Relaxed structures: I4/mmm Nd2O2Te(103) on F-43m InP(110)

2 cells of Nd2O2Te(103) on 3 of InP(110), with [010] along [1-10]; the film is strained by +2.9% and −0.1% in the plane and −0.4% along its normal. The learned potential PET-MAD placed the film on the substrate, for up to three pairs of terminations. DFT then relaxed up to 6 Å on each side of the interface, with the rest of the substrate held and the rest of the film rigid, and the same atoms of each slab alone.

The interface (33 In, 28 Nd, 28 O, 33 P and 14 Te atoms), relaxed in r2SCAN+rVV10:
136
Lattice="4.162 0 0 0 17.658 0 0 0 56" pbc="T T F"
P 2.079 4.235 6.777
P 2.079 10.121 6.777
P 2.079 16.007 6.777
In 4.16 5.468 7.438
In 4.16 11.354 7.438
In 4.16 17.24 7.438
In 2.084 2.93 8.997
In 2.084 8.816 8.997
In 2.084 14.702 8.997
P 0.002 1.466 9.097
P 0.002 7.352 9.097
P 0.002 13.238 9.097
P 2.082 4.383 11.131
P 2.082 10.269 11.131
P 2.082 16.155 11.131
In 0.002 5.865 11.191
In 0.002 11.752 11.191
In 0.002 17.637 11.191
P 0 1.472 13.237
In 2.081 2.943 13.237
P 0 7.357 13.237
In 2.081 8.829 13.237
P 0 13.243 13.237
In 2.081 14.715 13.237
In 0 0 15.318
P 2.081 4.415 15.318
In 0 5.886 15.318
P 2.081 10.3 15.318
In 0 11.772 15.318
P 2.081 16.186 15.318
P 0 1.472 17.399
In 2.081 2.943 17.399
P 0 7.357 17.399
In 2.081 8.829 17.399
P 0 13.243 17.399
In 2.081 14.715 17.399
In 0 0 19.48
P 2.081 4.415 19.48
In 0 5.886 19.48
P 2.081 10.3 19.48
In 0 11.772 19.48
P 2.081 16.186 19.48
P 0 1.472 21.561
In 2.081 2.943 21.561
P 0 7.357 21.561
In 2.081 8.829 21.561
P 0 13.243 21.561
In 2.081 14.715 21.561
P 2.082 4.456 23.595
In 4.12 17.608 23.576
In 0.002 5.91 23.66
P 2.08 10.316 23.666
In 0.009 11.795 23.683
P 2.053 16.117 23.699
P 4.009 1.589 25.526
In 1.894 3.046 25.697
In 2.068 8.802 25.733
P 4.116 7.344 25.759
P 0.123 13.21 25.881
In 2.205 14.704 25.869
In 0.18 17.42 27.146
In 3.675 5.751 27.742
In 0.29 11.442 27.736
P 1.59 4.316 27.819
P 2.348 9.99 27.962
P 2.261 16.256 27.955
O 0.487 11.753 29.918
O 2.931 2.394 30.02
Nd 0.851 3.258 30.548
Te 3.184 6.509 30.525
Nd 0.612 9.383 30.61
Nd 2.827 0.229 30.684
Nd 2.596 12.466 30.812
Te 0.543 15.119 30.91
O 0.767 1.083 31.362
O 2.688 10.217 31.397
O 0.663 8.756 32.853
O 2.791 17.58 32.973
Te 2.694 3.66 33.533
Nd 0.666 6.484 33.574
Nd 2.731 9.581 33.638
Te 0.668 12.391 33.642
Nd 2.757 15.339 33.612
Nd 0.712 0.754 33.653
O 2.748 7.344 34.309
O 0.681 16.205 34.378
O 0.671 5.976 35.86
O 2.752 14.805 35.86
Nd 0.67 3.654 36.547
Nd 2.751 12.483 36.547
Te 2.752 0.862 36.564
Nd 2.752 6.905 36.584
Te 0.671 9.692 36.564
Nd 0.671 15.734 36.584
O 2.75 4.578 37.275
O 0.669 13.407 37.275
O 0.671 3.203 38.789
O 2.752 12.032 38.789
Nd 0.67 0.881 39.477
Nd 2.752 4.133 39.513
Te 0.671 6.919 39.493
Nd 2.751 9.71 39.477
Nd 0.671 12.962 39.513
Te 2.752 15.748 39.493
O 2.75 1.806 40.204
O 0.669 10.634 40.204
O 0.671 0.431 41.719
O 2.752 9.26 41.719
Nd 2.752 1.36 42.443
Te 0.671 4.147 42.422
Nd 2.751 6.938 42.406
Nd 0.671 10.189 42.443
Te 2.752 12.976 42.422
Nd 0.67 15.767 42.406
O 0.669 7.862 43.133
O 2.75 16.691 43.133
O 2.751 6.511 44.691
O 0.67 15.34 44.691
Nd 2.748 4.264 45.348
Nd 0.667 13.093 45.348
Te 0.671 1.413 45.465
Nd 0.668 7.422 45.487
Te 2.752 10.242 45.465
Nd 2.749 16.251 45.487
O 0.668 5.116 46.144
O 2.749 13.945 46.144
O 2.749 3.81 47.685
O 0.668 12.639 47.685
Nd 2.742 1.598 48.416
Nd 0.666 4.711 48.412
Te 2.745 7.471 48.411
Nd 0.66 10.427 48.416
Nd 2.747 13.54 48.412
Te 0.664 16.3 48.411
O 0.669 2.458 49.095
O 2.75 11.287 49.095

The strained slab of I4/mmm Nd2O2Te(103) alone (28 Nd, 28 O and 14 Te atoms), relaxed in r2SCAN+rVV10:
70
Lattice="4.162 0 0 0 17.658 0 0 0 33.6" pbc="T T F"
O 2.739 2.657 7.315
O 0.658 11.486 7.315
Nd 2.739 0.441 8.035
Nd 0.658 3.485 8.011
Te 2.738 6.505 8.005
Nd 0.658 9.27 8.035
Nd 2.739 12.314 8.011
Te 0.657 15.334 8.005
O 0.658 1.299 8.716
O 2.739 10.128 8.716
O 2.739 0.012 10.262
O 0.658 8.841 10.262
Te 2.741 3.679 10.884
Nd 0.658 6.558 10.873
Te 0.66 12.508 10.884
Nd 2.739 15.387 10.873
Nd 0.658 0.82 11.004
Nd 2.739 9.649 11.004
O 2.74 7.427 11.656
O 0.658 16.256 11.656
O 0.659 6.047 13.166
O 2.74 14.876 13.166
Te 2.74 0.934 13.87
Nd 0.658 3.725 13.853
Nd 2.74 6.976 13.89
Te 0.659 9.763 13.87
Nd 2.739 12.554 13.853
Nd 0.659 15.806 13.89
O 2.738 4.649 14.581
O 0.657 13.478 14.581
O 0.659 3.275 16.095
O 2.74 12.104 16.095
Nd 0.658 0.953 16.782
Nd 2.74 4.204 16.819
Te 0.659 6.991 16.799
Nd 2.739 9.782 16.782
Nd 0.659 13.033 16.819
Te 2.74 15.82 16.799
O 2.738 1.877 17.51
O 0.657 10.706 17.51
O 0.659 0.502 19.025
O 2.74 9.332 19.025
Nd 2.74 1.432 19.748
Te 0.659 4.218 19.728
Nd 2.739 7.01 19.712
Nd 0.659 10.261 19.748
Te 2.74 13.048 19.728
Nd 0.658 15.839 19.712
O 0.657 7.934 20.439
O 2.738 16.763 20.439
O 2.739 6.582 21.996
O 0.658 15.411 21.996
Nd 2.736 4.336 22.654
Nd 0.655 13.165 22.654
Te 0.659 1.485 22.771
Nd 0.656 7.493 22.793
Te 2.74 10.313 22.771
Nd 2.737 16.322 22.793
O 0.656 5.188 23.45
O 2.737 14.017 23.45
O 2.736 3.881 24.991
O 0.655 12.711 24.991
Nd 2.729 1.67 25.722
Nd 0.654 4.783 25.718
Te 2.733 7.542 25.717
Nd 0.648 10.499 25.722
Nd 2.735 13.612 25.718
Te 0.652 16.371 25.717
O 0.657 2.529 26.401
O 2.738 11.358 26.401
